Relaxed structures: F-43m CdS(110) on Fdd2 Ba3P4(110)

6 cells of CdS(110) on 2 of Ba3P4(110), with [001] along [1-10]; the film is strained by +0.2% and −0.5% in the plane and +0.2% along its normal. The learned potential PET-MAD placed the film on the substrate, for up to three pairs of terminations. DFT then relaxed up to 6 Å on each side of the interface, with the rest of the substrate held and the rest of the film rigid, and the same atoms of each slab alone.

The interface (48 Ba, 66 Cd, 64 P and 66 S atoms), relaxed in r2SCAN+rVV10:
244
Lattice="0 11.7431 0 -12.3677 0 0 0 0 60.48" pbc="T T F"
P -12.071 8.518 7.51
P -5.887 8.518 7.51
Ba -10.835 5.775 8.234
Ba -4.651 5.775 8.234
Ba -12.233 11.534 8.222
Ba -6.05 11.534 8.222
P -6.247 2.965 9.135
P -0.063 2.965 9.135
P -7.561 4.76 9.191
P -1.377 4.76 9.191
P -10.735 8.858 9.206
P -4.551 8.858 9.206
Ba -7.697 8.109 10.034
Ba -1.513 8.109 10.034
Ba -9.271 2.466 10.386
Ba -3.087 2.466 10.386
P -6.213 1.508 10.932
P -0.029 1.508 10.932
P -7.668 11.541 10.873
P -1.484 11.541 10.873
P -10.835 7.465 11.057
P -4.651 7.465 11.057
Ba -10.772 10.559 12.012
Ba -4.588 10.559 12.012
Ba -12.326 4.645 12.106
Ba -6.142 4.645 12.106
P -12.238 7.81 12.759
P -6.054 7.81 12.759
P -9.146 3.838 13.226
P -2.962 3.838 13.226
Ba -9.222 7.019 13.865
Ba -3.039 7.019 13.865
Ba -7.677 1.049 13.985
Ba -1.493 1.049 13.985
P -7.768 4.169 14.937
P -1.584 4.169 14.937
P -10.692 0.127 14.985
P -4.508 0.127 14.985
P -9.314 10.128 15.008
P -3.13 10.128 15.008
Ba -10.819 3.485 15.867
Ba -4.635 3.485 15.867
Ba -12.365 9.356 15.867
Ba -6.181 9.356 15.867
P -10.692 6.842 16.749
P -4.508 6.842 16.749
P -9.314 8.584 16.726
P -3.13 8.584 16.726
P -7.768 2.8 16.797
P -1.584 2.8 16.797
Ba -7.677 5.92 17.749
Ba -1.493 5.92 17.749
Ba -9.222 11.694 17.869
Ba -3.039 11.694 17.869
P -9.146 3.132 18.508
P -2.962 3.132 18.508
P -12.238 10.903 18.975
P -6.054 10.903 18.975
Ba -12.314 2.341 19.614
Ba -6.13 2.341 19.614
Ba -10.768 8.114 19.734
Ba -4.585 8.114 19.734
P -7.6 7.192 20.733
P -1.416 7.192 20.733
P -10.86 11.234 20.686
P -4.676 11.234 20.686
P -6.222 5.45 20.757
P -0.038 5.45 20.757
Ba -9.273 4.678 21.616
Ba -3.089 4.678 21.616
Ba -7.727 10.55 21.616
Ba -1.543 10.55 21.616
P -7.6 2.164 22.498
P -1.416 2.164 22.498
P -6.222 3.906 22.475
P -0.038 3.906 22.475
P -10.86 9.865 22.546
P -4.676 9.865 22.546
Ba -10.768 1.242 23.498
Ba -4.585 1.242 23.498
Ba -12.314 7.016 23.618
Ba -6.13 7.016 23.618
P -12.238 10.197 24.257
P -6.054 10.197 24.257
P -9.223 6.232 24.747
P -2.937 6.247 24.662
Ba -9.259 9.391 25.401
Ba -3.023 9.418 25.365
Ba -1.531 3.444 25.512
Ba -7.74 3.462 25.473
P -1.571 6.53 26.435
P -7.798 6.6 26.434
P -9.344 0.763 26.531
P -4.642 2.501 26.547
P -3.159 0.819 26.591
P -10.762 2.493 26.607
Ba -6.215 11.572 27.103
Ba -0.023 11.627 27.215
Ba -4.701 5.954 27.262
Ba -10.835 5.924 27.521
P -7.678 5.221 28.212
P -4.495 9.25 28.162
P -1.58 5.216 28.311
P -10.677 9.251 28.258
P -9.362 11.039 28.308
P -3.248 11.073 28.343
Ba -1.584 8.361 29.202
Ba -9.014 2.432 29.29
Ba -3.276 2.517 29.436
Ba -7.67 8.357 29.421
P -3.159 5.78 29.78
P -8.972 5.58 30.006
S -5.336 3.23 31.836
S -1.195 2.979 31.922
Cd -7.482 4.646 31.858
S -5.501 8.971 31.967
Cd -3.1 4.751 32.058
S -9.422 9.036 32.063
S -1.265 9.113 32.169
S -9.391 2.842 32.276
Cd -11.43 4.214 32.309
Cd -3.456 10.235 32.501
Cd -11.476 10.249 32.594
Cd -7.429 10.256 32.856
Cd -5.39 1.978 33.97
Cd -1.304 1.743 34.09
S -7.425 5.999 34.082
S -11.568 6.056 34.06
Cd -9.457 7.474 34.082
Cd -5.41 7.508 34.07
S -3.412 0.317 34.175
S -3.317 6.082 34.183
Cd -1.266 7.535 34.168
S -11.61 0.248 34.33
S -7.333 0.343 34.434
Cd -9.501 1.634 34.418
S -5.385 3.169 36.235
S -1.269 3.158 36.222
Cd -11.613 4.687 36.225
Cd -7.423 4.668 36.233
S -9.505 8.977 36.191
S -5.359 8.976 36.191
S -1.304 9.026 36.238
Cd -3.357 10.551 36.243
S -9.527 3.252 36.341
Cd -3.331 4.635 36.27
Cd -11.58 10.437 36.338
Cd -7.42 10.419 36.369
S -11.579 0.239 38.324
S -7.456 0.239 38.324
S -3.334 0.239 38.324
Cd -9.518 1.719 38.324
Cd -5.395 1.719 38.324
Cd -1.272 1.719 38.324
S -11.579 6.111 38.324
S -7.456 6.111 38.324
S -3.334 6.111 38.324
Cd -9.518 7.59 38.324
Cd -5.395 7.59 38.324
Cd -1.272 7.59 38.324
S -9.518 3.175 40.4
S -5.395 3.175 40.4
S -1.272 3.175 40.4
Cd -11.579 4.654 40.4
Cd -7.456 4.654 40.4
Cd -3.334 4.654 40.4
S -9.518 9.047 40.4
S -5.395 9.047 40.4
S -1.272 9.047 40.4
Cd -11.579 10.526 40.4
Cd -7.456 10.526 40.4
Cd -3.334 10.526 40.4
S -11.579 0.239 42.476
S -7.456 0.239 42.476
S -3.334 0.239 42.476
Cd -9.518 1.719 42.476
Cd -5.395 1.719 42.476
Cd -1.272 1.719 42.476
S -11.579 6.111 42.476
S -7.456 6.111 42.476
S -3.334 6.111 42.476
Cd -9.518 7.59 42.476
Cd -5.395 7.59 42.476
Cd -1.272 7.59 42.476
S -9.518 3.175 44.552
S -5.395 3.175 44.552
S -1.272 3.175 44.552
Cd -11.579 4.654 44.552
Cd -7.456 4.654 44.552
Cd -3.334 4.654 44.552
S -9.518 9.047 44.552
S -5.395 9.047 44.552
S -1.272 9.047 44.552
Cd -11.579 10.526 44.552
Cd -7.456 10.526 44.552
Cd -3.334 10.526 44.552
S -11.579 0.239 46.628
S -7.456 0.239 46.628
S -3.334 0.239 46.628
Cd -9.518 1.719 46.628
Cd -5.395 1.719 46.628
Cd -1.272 1.719 46.628
S -11.579 6.111 46.628
S -7.456 6.111 46.628
S -3.334 6.111 46.628
Cd -9.518 7.59 46.628
Cd -5.395 7.59 46.628
Cd -1.272 7.59 46.628
Cd -11.575 4.604 48.641
Cd -7.453 4.604 48.641
Cd -3.33 4.604 48.641
Cd -11.575 10.475 48.641
Cd -7.453 10.475 48.641
Cd -3.33 10.475 48.641
S -9.514 3.13 48.737
S -5.391 3.13 48.737
S -1.269 3.13 48.737
S -9.514 9.001 48.737
S -5.391 9.001 48.737
S -1.269 9.001 48.737
S -11.573 0.219 50.708
S -7.451 0.219 50.708
S -3.328 0.219 50.708
S -11.573 6.091 50.708
S -7.451 6.091 50.708
S -3.328 6.091 50.708
Cd -9.512 1.684 50.881
Cd -5.39 1.684 50.881
Cd -1.267 1.684 50.881
Cd -9.512 7.556 50.881
Cd -5.39 7.556 50.881
Cd -1.267 7.556 50.881
Cd -11.572 4.21 52.327
Cd -7.45 4.21 52.327
Cd -3.327 4.21 52.327
Cd -11.572 10.082 52.327
Cd -7.45 10.082 52.327
Cd -3.327 10.082 52.327
S -9.51 3.05 52.982
S -5.387 3.05 52.982
S -1.265 3.05 52.982
S -9.51 8.922 52.982
S -5.387 8.922 52.982
S -1.265 8.922 52.982

The strained slab of F-43m CdS(110) alone (66 Cd and 66 S atoms), relaxed in r2SCAN+rVV10:
132
Lattice="0 11.7431 0 -12.3677 0 0 0 0 34.56" pbc="T T F"
S -9.53 3.095 6.773
S -5.408 3.095 6.773
S -1.285 3.095 6.773
S -9.53 8.966 6.773
S -5.408 8.966 6.773
S -1.285 8.966 6.773
Cd -11.592 4.257 7.426
Cd -7.47 4.257 7.426
Cd -3.347 4.257 7.427
Cd -11.592 10.128 7.427
Cd -7.47 10.128 7.426
Cd -3.347 10.128 7.427
Cd -9.531 1.732 8.875
Cd -5.408 1.732 8.875
Cd -1.286 1.732 8.875
Cd -9.531 7.603 8.875
Cd -5.408 7.603 8.875
Cd -1.286 7.603 8.875
S -11.593 0.264 9.048
S -7.47 0.264 9.048
S -3.348 0.264 9.048
S -11.593 6.136 9.048
S -7.47 6.136 9.048
S -3.348 6.136 9.048
S -9.533 3.173 11.023
S -5.41 3.173 11.023
S -1.288 3.173 11.023
S -9.533 9.045 11.023
S -5.41 9.045 11.023
S -1.288 9.045 11.023
Cd -11.594 4.647 11.112
Cd -7.472 4.647 11.112
Cd -3.349 4.647 11.112
Cd -11.594 10.519 11.112
Cd -7.472 10.519 11.112
Cd -3.349 10.519 11.112
S -11.595 0.28 13.129
S -7.473 0.28 13.129
S -3.35 0.28 13.129
Cd -9.534 1.759 13.129
Cd -5.411 1.759 13.129
Cd -1.289 1.759 13.129
S -11.595 6.151 13.129
S -7.473 6.151 13.129
S -3.35 6.151 13.129
Cd -9.534 7.63 13.129
Cd -5.411 7.63 13.129
Cd -1.289 7.63 13.129
S -9.534 3.216 15.205
S -5.411 3.216 15.205
S -1.289 3.216 15.205
Cd -11.595 4.695 15.205
Cd -7.473 4.695 15.205
Cd -3.35 4.695 15.205
S -9.534 9.087 15.205
S -5.411 9.087 15.205
S -1.289 9.087 15.205
Cd -11.595 10.566 15.205
Cd -7.473 10.566 15.205
Cd -3.35 10.566 15.205
S -11.595 0.28 17.28
S -7.473 0.28 17.28
S -3.35 0.28 17.28
Cd -9.534 1.759 17.28
Cd -5.411 1.759 17.28
Cd -1.289 1.759 17.28
S -11.595 6.151 17.28
S -7.473 6.151 17.28
S -3.35 6.151 17.28
Cd -9.534 7.63 17.28
Cd -5.411 7.63 17.28
Cd -1.289 7.63 17.28
S -9.534 3.216 19.356
S -5.411 3.216 19.356
S -1.289 3.216 19.356
Cd -11.595 4.695 19.356
Cd -7.473 4.695 19.356
Cd -3.35 4.695 19.356
S -9.534 9.087 19.356
S -5.411 9.087 19.356
S -1.289 9.087 19.356
Cd -11.595 10.566 19.356
Cd -7.473 10.566 19.356
Cd -3.35 10.566 19.356
S -11.595 0.28 21.432
S -7.473 0.28 21.432
S -3.35 0.28 21.432
Cd -9.534 1.759 21.432
Cd -5.411 1.759 21.432
Cd -1.289 1.759 21.432
S -11.595 6.151 21.432
S -7.473 6.151 21.432
S -3.35 6.151 21.432
Cd -9.534 7.63 21.432
Cd -5.411 7.63 21.432
Cd -1.289 7.63 21.432
Cd -11.592 4.644 23.445
Cd -7.469 4.644 23.445
Cd -3.347 4.644 23.445
Cd -11.592 10.516 23.445
Cd -7.469 10.516 23.445
Cd -3.347 10.516 23.445
S -9.53 3.17 23.541
S -5.408 3.17 23.541
S -1.285 3.17 23.541
S -9.53 9.042 23.541
S -5.408 9.042 23.541
S -1.285 9.042 23.541
S -11.59 0.259 25.512
S -7.467 0.259 25.512
S -3.345 0.259 25.512
S -11.59 6.131 25.512
S -7.467 6.131 25.512
S -3.345 6.131 25.512
Cd -9.529 1.725 25.686
Cd -5.406 1.725 25.686
Cd -1.284 1.725 25.686
Cd -9.529 7.596 25.686
Cd -5.406 7.596 25.686
Cd -1.284 7.596 25.686
Cd -11.588 4.25 27.132
Cd -7.466 4.25 27.132
Cd -3.343 4.25 27.132
Cd -11.588 10.122 27.132
Cd -7.466 10.122 27.132
Cd -3.343 10.122 27.132
S -9.526 3.091 27.787
S -5.404 3.091 27.787
S -1.281 3.091 27.787
S -9.526 8.963 27.787
S -5.404 8.963 27.787
S -1.281 8.963 27.787
